Relaxed crystal structures

TbPt2Sn (P63/mmc), relaxed in r2SCAN:
{"group": "P6_3/mmc", "cell": {"a": 4.529, "c": 9.1}, "sites": [["Tb", "2c", "1/3", "2/3", 0.25], ["Pt", "4f", "1/3", "2/3", 0.5885], ["Sn", "2a", 0, 0, 0]]}

La6Pt4Sn3 (I4/mcm), relaxed in r2SCAN:
{"group": "I4/mcm", "cell": {"a": 7.98, "c": 22.803}, "sites": [["La", "8h", 0.1766, 0.6766, 0], ["La", "16l", 0.1792, 0.6792, 0.1668], ["Pt", "16l", 0.3738, 0.8738, 0.0883], ["Sn", "8f", 0, 0, 0.0858], ["Sn", "4a", 0, 0, 0.25]]}

Tb6Pt4Sn3 (I4/mcm), relaxed in r2SCAN:
{"group": "I4/mcm", "cell": {"a": 7.707, "c": 21.182}, "sites": [["Tb", "8h", 0.1711, 0.6711, 0], ["Tb", "16l", 0.1716, 0.6716, 0.1707], ["Pt", "16l", 0.3712, 0.8712, 0.0881], ["Sn", "8f", 0, 0, 0.0872], ["Sn", "4a", 0, 0, 0.25]]}

Pr6Pt4Sn3 (I4/mcm), relaxed in r2SCAN:
{"group": "I4/mcm", "cell": {"a": 7.909, "c": 22.468}, "sites": [["Pr", "8h", 0.1752, 0.6752, 0], ["Pr", "16l", 0.1771, 0.6771, 0.1684], ["Pt", "16l", 0.3744, 0.8744, 0.0882], ["Sn", "8f", 0, 0, 0.0863], ["Sn", "4a", 0, 0, 0.25]]}

La7Pt4Sn2 (I4cm), relaxed in r2SCAN:
{"group": "I4cm", "cell": {"a": 8.045, "c": 22.978}, "sites": [["La", "8c", 0.1675, 0.6675, 0], ["La", "8c", 0.1632, 0.6632, 0.18], ["La", "8c", 0.1783, 0.6783, 0.8381], ["Pt", "8c", 0.3639, 0.8639, 0.0956], ["Pt", "8c", 0.3731, 0.8731, 0.9155], ["La", "4a", 0, 0, 0.0906], ["Sn", "4a", 0, 0, 0.9284], ["Sn", "4a", 0, 0, 0.2483]]}

Th6Pt4Sn3 (I4/mcm), relaxed in r2SCAN:
{"group": "I4/mcm", "cell": {"a": 7.9, "c": 21.746}, "sites": [["Th", "8h", 0.1743, 0.6743, 0], ["Th", "16l", 0.1684, 0.6684, 0.1753], ["Pt", "16l", 0.3708, 0.8708, 0.09], ["Sn", "8f", 0, 0, 0.0895], ["Sn", "4a", 0, 0, 0.25]]}

Th2Pt2Sn (P4/mbm), relaxed in r2SCAN:
{"group": "P4/mbm", "cell": {"a": 7.926, "c": 3.834}, "sites": [["Th", "4h", 0.1739, 0.6739, 0.5], ["Pt", "4g", 0.3715, 0.8715, 0], ["Sn", "2a", 0, 0, 0]]}

Th10Pt8Sn5 (I4/mcm), relaxed in r2SCAN:
{"group": "I4/mcm", "cell": {"a": 7.912, "c": 37.093}, "sites": [["Th", "8h", 0.1745, 0.6745, 0], ["Th", "16l", 0.1742, 0.6742, 0.1037], ["Th", "16l", 0.1684, 0.6684, 0.2059], ["Pt", "16l", 0.3716, 0.8716, 0.0518], ["Pt", "16l", 0.3708, 0.8708, 0.1563], ["Sn", "8f", 0, 0, 0.0518], ["Sn", "8f", 0, 0, 0.1555], ["Sn", "4a", 0, 0, 0.25]]}

Th10Pt8Sn5 (Fmm2), relaxed in r2SCAN:
{"group": "Fmm2", "cell": {"a": 11.078, "b": 11.089, "c": 37.548}, "sites": [["Th", "8d", 0.1776, 0, 0], ["Th", "8c", 0, 0.1726, 0.5], ["Th", "8d", 0.1682, 0, 0.1036], ["Th", "8c", 0, 0.1815, 0.6025], ["Th", "8d", 0.1726, 0, 0.8963], ["Th", "8c", 0, 0.1761, 0.3966], ["Th", "8d", 0.1579, 0, 0.2162], ["Th", "8c", 0, 0.1879, 0.7184], ["Th", "8d", 0.1727, 0, 0.7931], ["Th", "8c", 0, 0.168, 0.2949], ["Pt", "8d", 0.3708, 0, 0.0534], ["Pt", "8c", 0, 0.372, 0.5511], ["Pt", "8d", 0.3711, 0, 0.9475], ["Pt", "8c", 0, 0.3711, 0.4492], ["Sn", "8d", 0.3727, 0, 0.1623], ["Pt", "8c", 0, 0.3706, 0.6597], ["Pt", "8d", 0.3703, 0, 0.8447], ["Pt", "8c", 0, 0.3714, 0.3434], ["Sn", "8b", 0.25, 0.25, 0.0518], ["Sn", "8b", 0.25, 0.25, 0.4471], ["Sn", "8b", 0.25, 0.25, 0.1619], ["Sn", "8b", 0.25, 0.25, 0.3434], ["Pt", "8b", 0.25, 0.25, 0.2556]]}

Th10Pt8Sn5 (P4/mbm), relaxed in r2SCAN:
{"group": "P4/mbm", "cell": {"a": 7.866, "c": 18.999}, "sites": [["Th", "4g", 0.1751, 0.6751, 0], ["Th", "8k", 0.1736, 0.6736, 0.2037], ["Th", "8k", 0.1756, 0.6756, 0.4038], ["Pt", "8k", 0.3712, 0.8712, 0.1015], ["Pt", "8k", 0.3713, 0.8713, 0.3098], ["Sn", "4e", 0, 0, 0.103], ["Sn", "4e", 0, 0, 0.3045], ["Sn", "2b", 0, 0, 0.5]]}
